Relaxed point defects in HfAl4C4 (P-3m1)

Each is one defect in a periodic cell, named by the atoms that it adds and removes. Nearby atoms may have rearranged, and its site needn't be the most stable one. Unless it was free, the lattice is the bulk crystal's, which may come from another functional.

One interstitial Li atom (Al56C56Hf14Li), relaxed in r2SCAN with the lattice free:
127
Lattice="6.6568 5.765 0 -4.9926 -14.4125 0 -13.3137 -11.53 -21.9439" pbc="T T T"
Hf -13.319 -21.138 -20.645
Hf -14.983 -18.262 -20.64
Hf -11.649 -18.256 -20.597
Hf -13.31 -15.369 -20.645
Hf -9.986 -15.365 -20.64
Hf -11.641 -12.493 -20.64
Hf -9.982 -9.613 -20.645
C -14.954 -22.085 -19.254
C -8.344 -10.556 -19.254
C -6.656 -7.714 -19.254
C -13.311 -19.214 -19.229
C -11.647 -16.337 -19.229
C -9.984 -13.452 -19.244
C -11.652 -10.569 -19.229
Al -13.415 -17.235 -18.377
Al -9.881 -17.236 -18.377
Al -6.657 -5.884 -18.377
Al -11.644 -14.418 -18.336
Al -8.318 -14.405 -18.336
Al -9.992 -11.532 -18.336
Al -8.32 -8.648 -18.339
Li -11.649 -18.256 -17.196
C -11.65 -20.129 -16.417
C -10.026 -17.321 -16.417
C -11.663 -14.367 -16.392
C -8.353 -14.448 -16.392
C -6.613 -11.553 -16.417
C -9.938 -11.541 -16.392
C -8.32 -8.648 -16.397
Al -8.34 -16.363 -16.068
Al -9.984 -13.452 -16.067
Al -8.286 -10.572 -16.068
Al -6.671 -7.655 -16.068
Al -13.389 -19.26 -16.007
Al -11.648 -16.247 -16.007
Al -4.916 -4.849 -16.007
Al -11.65 -20.166 -14.213
Al -9.994 -17.302 -14.213
Al -8.347 -14.439 -14.21
Al -9.948 -11.54 -14.21
Al -6.646 -11.535 -14.213
Al -8.32 -8.648 -14.241
Al -5.001 -8.611 -14.21
C -8.329 -16.355 -13.888
C -9.984 -13.452 -13.872
C -6.672 -13.46 -13.89
C -8.298 -10.566 -13.888
C -4.991 -10.551 -13.89
C -6.669 -7.669 -13.888
C -4.977 -4.814 -13.89
Al -8.32 -16.345 -11.969
Al -6.664 -13.456 -11.967
Al -8.31 -10.564 -11.969
Al -4.991 -10.561 -11.967
Al -6.666 -7.681 -11.969
Al -3.328 -7.687 -11.958
Al -4.984 -4.809 -11.967
C -11.65 -20.175 -10.988
C -9.986 -17.297 -10.988
C -8.32 -14.416 -10.983
C -6.654 -11.53 -10.988
C -4.995 -8.647 -10.983
C -3.325 -5.763 -10.983
C -1.663 -2.883 -10.982
Al -6.659 -15.374 -9.976
Al -8.319 -12.487 -9.977
Al -4.992 -12.491 -9.98
Al -6.655 -9.605 -9.976
Al -3.325 -9.611 -9.977
Al -4.995 -6.727 -9.977
Al -3.325 -3.846 -9.976
C -6.656 -15.373 -8.066
C -4.992 -12.491 -8.069
C -6.656 -9.609 -8.066
C -3.327 -9.609 -8.067
C -4.992 -6.726 -8.067
C -1.663 -6.725 -8.067
C -3.328 -3.843 -8.066
Al -6.656 -11.53 -7.712
Al -3.328 -11.53 -7.712
Al -4.991 -8.648 -7.712
Al -1.663 -8.647 -7.712
Al -3.328 -5.765 -7.712
Al -1.663 -2.883 -7.711
Al 0.001 0 -7.712
Al -6.656 -15.373 -5.881
Al -4.992 -12.491 -5.881
Al -3.327 -9.609 -5.88
Al -1.663 -6.726 -5.88
Al -3.328 -3.843 -5.881
Al 0.001 -3.844 -5.881
Al 1.665 -0.961 -5.88
C -3.328 -11.53 -5.564
C -4.992 -8.648 -5.565
C -1.663 -8.647 -5.565
C -3.328 -5.765 -5.565
C 0.001 -5.765 -5.564
C -1.663 -2.883 -5.566
C 0.001 0 -5.564
Al -3.328 -11.53 -3.631
Al -1.661 -8.647 -3.632
Al -3.329 -5.763 -3.632
Al 0.001 -5.765 -3.631
Al -1.663 -2.883 -3.633
Al 1.664 -2.885 -3.632
Al 0.001 0 -3.631
C -4.992 -12.491 -2.717
C -3.328 -9.608 -2.721
C 0.001 -9.609 -2.722
C -1.664 -6.726 -2.721
C 0.001 -3.843 -2.722
C 1.665 -0.961 -2.721
C 3.329 1.921 -2.722
Hf -1.665 -10.571 -1.353
Hf -1.661 -4.805 -1.353
Hf 0.001 -1.919 -1.353
Hf 3.329 -1.922 -1.357
Hf 0.004 -7.685 -1.345
Hf 1.665 -4.808 -1.345
Hf 1.662 0.963 -1.345
C -3.328 -11.529 -0.011
C -1.663 -8.647 -0.013
C 0 -5.766 -0.011
C 1.666 -2.883 -0.013
C 0.002 -0.001 -0.011
C 3.329 0 -0.013
C 4.993 2.882 -0.015
